Relaxed surfaces of Pu2Tl3 (I4/mmm)

Miller indices refer to the conventional cell with roughly a = 3.4 Å, c = 23.8 Å. A slab's termination, or an adsorbate's site, needn't be the most stable one. Unless it was free, the lattice is the bulk crystal's, which may come from another functional.

A (001) slab (Pu2Tl3), relaxed in r2SCAN:
5
Lattice="3.531 0 0 0 3.531 0 0 0 24.3512" pbc="T T F"
Tl 0 0 7.793
Pu 1.766 1.766 9.95
Tl 0 0 12.176
Pu 1.766 1.766 14.401
Tl 0 0 16.558
